Relaxed structures: Pcca BiGaO3(001) on I41/amd TiO2(112)

1 cell of BiGaO3(001) on 1 of TiO2(112), with [010] along [1-10]; the film is strained by +4.1% and +0.9% in the plane and −3.1% along its normal. The learned potential PET-MAD placed the film on the substrate, for up to three pairs of terminations. DFT then relaxed up to 6 Å on each side of the interface, with the rest of the substrate held and the rest of the film rigid, and the same atoms of each slab alone.

The interface (8 Bi, 8 Ga, 56 O and 16 Ti atoms), relaxed in r2SCAN+rVV10:
88
Lattice="5.3533 0 0 0 5.4594 0 0 0 51.2" pbc="T T F"
O 5.276 2.22 6.645
O 4.09 4.95 6.647
Ti 4.228 1.005 7.632
Ti 5.136 3.733 7.632
O 0.067 0.151 8.626
O 3.947 2.88 8.627
O 2.679 0.786 8.887
O 1.334 3.515 8.889
Ti 2.595 2.453 9.914
Ti 1.419 5.182 9.911
O 1.326 1.464 10.88
O 2.688 4.193 10.881
O 3.99 2.121 11.264
O 0.023 4.851 11.263
Ti 0 1.102 12.226
Ti 4.015 3.832 12.226
O 4.015 0.102 13.199
O 0 2.831 13.199
O 1.338 0.79 13.586
O 2.677 3.52 13.586
Ti 1.338 2.519 14.559
Ti 2.677 5.249 14.559
O 2.677 1.519 15.531
O 1.338 4.249 15.531
O 0 2.208 15.919
O 4.015 4.937 15.919
Ti 4.015 1.207 16.892
Ti 0 3.937 16.892
O 0 0.207 17.864
O 4.015 2.937 17.864
O 2.677 0.895 18.252
O 1.338 3.625 18.252
Ti 2.677 2.625 19.224
Ti 1.338 5.354 19.224
O 2.729 4.353 20.142
O 1.349 1.623 20.223
O 4.005 2.266 20.594
O 0.019 5.032 20.584
Ti 5.33 1.326 21.528
Ti 4.046 4.007 21.577
O 4.121 0.225 22.591
O 5.317 2.994 22.587
O 2.568 3.768 22.742
O 1.256 0.963 22.953
Ti 2.611 0.075 23.733
Ti 1.49 2.723 23.933
O 2.91 1.679 24.622
O 2.005 4.434 25.073
O 0.443 2.569 25.461
Bi 4.319 1.355 26.701
Ga 1.383 3.633 26.763
O 3.114 3.193 27.351
O 0.274 4.936 27.464
O 0.452 2.283 28.082
O 3.198 0.562 28.631
Bi 4.281 4.138 28.967
Ga 1.624 1.37 29.233
O 0.746 0.101 30.273
O 2.236 2.81 30.266
Ga 1.517 4.186 31.3
Bi 4.192 1.458 31.566
O 0.061 3.365 32.126
O 2.97 5.012 32.128
O 0.059 0.636 33.187
O 2.969 2.284 33.183
Bi 4.193 4.186 33.744
Ga 1.514 1.461 34.013
O 2.269 0.096 35.05
O 0.757 2.825 35.05
Ga 1.513 4.19 36.086
Bi 4.188 1.456 36.355
O 2.968 3.365 36.912
O 0.06 5.014 36.916
O 2.965 0.632 37.971
O 0.058 2.281 37.971
Bi 4.188 4.188 38.53
Ga 1.512 1.456 38.799
O 2.288 2.843 39.794
O 0.775 0.128 39.879
Ga 1.397 4.085 40.831
Bi 4.195 1.477 41.202
O 5.173 3.375 41.479
O 2.633 4.979 41.935
O 2.714 2.238 42.703
O 5.245 0.63 42.91
Ga 1.698 0.753 43.203
Bi 3.861 4.103 43.561
O 2.402 5.231 44.552

The strained slab of Pcca BiGaO3(001) alone (8 Bi, 8 Ga and 24 O atoms), relaxed in r2SCAN+rVV10:
40
Lattice="5.3533 0 0 0 5.4594 0 0 0 33.6" pbc="T T F"
O 0.621 2.509 7.297
Bi 4.513 1.381 8.289
Ga 1.329 3.485 8.646
O 3.138 3.36 8.935
O 0.316 4.97 9.149
O 0.397 2.252 9.915
O 3.214 0.652 10.365
Bi 4.191 4.212 10.645
Ga 1.634 1.358 11.016
O 2.257 2.857 11.972
O 0.745 0.113 12.051
Ga 1.518 4.186 13.05
Bi 4.194 1.458 13.317
O 0.062 3.365 13.877
O 2.971 5.013 13.879
O 0.061 0.636 14.938
O 2.97 2.284 14.934
Bi 4.194 4.186 15.495
Ga 1.516 1.461 15.764
O 2.27 0.096 16.801
O 0.758 2.825 16.801
Ga 1.514 4.191 17.837
Bi 4.189 1.457 18.107
O 2.969 3.366 18.663
O 0.061 5.014 18.667
O 2.966 0.633 19.723
O 0.059 2.281 19.722
Bi 4.19 4.188 20.281
Ga 1.513 1.456 20.55
O 2.289 2.843 21.545
O 0.776 0.128 21.63
Ga 1.398 4.085 22.582
Bi 4.196 1.478 22.953
O 5.174 3.375 23.23
O 2.634 4.98 23.686
O 2.715 2.238 24.454
O 5.246 0.63 24.661
Ga 1.699 0.754 24.954
Bi 3.862 4.103 25.312
O 2.403 5.231 26.303
